Relaxed surfaces of Si3CuHf3As3 (P4/nmm)

Miller indices refer to the conventional cell with roughly a = 3.6 Å, c = 26.1 Å. A slab's termination, or an adsorbate's site, needn't be the most stable one. Unless it was free, the lattice is the bulk crystal's, which may come from another functional.

A (001) slab (6 As, 2 Cu, 6 Hf and 6 Si atoms), relaxed in r2SCAN with the first 12 atoms held:
20
Lattice="3.5975 0 0 0 3.5975 0 0 0 39.2728" pbc="T T F"
Hf 2.698 2.698 12.791
As 0.899 0.899 13.778
Cu 2.698 0.899 15.523
Cu 0.899 2.698 15.523
As 2.698 2.698 17.269
Hf 0.899 0.899 18.256
Si 2.698 0.899 20.395
Si 0.899 2.698 20.395
Hf 2.698 2.698 22.549
As 0.899 0.899 23.547
As 2.698 2.698 25.442
Hf 0.899 0.899 26.44
As 2.698 2.698 7.575
Hf 0.899 0.899 8.489
Si 2.698 0.899 10.657
Si 0.899 2.698 10.657
Si 2.698 0.899 28.584
Si 0.899 2.698 28.584
Hf 2.698 2.698 30.756
As 0.899 0.899 31.628
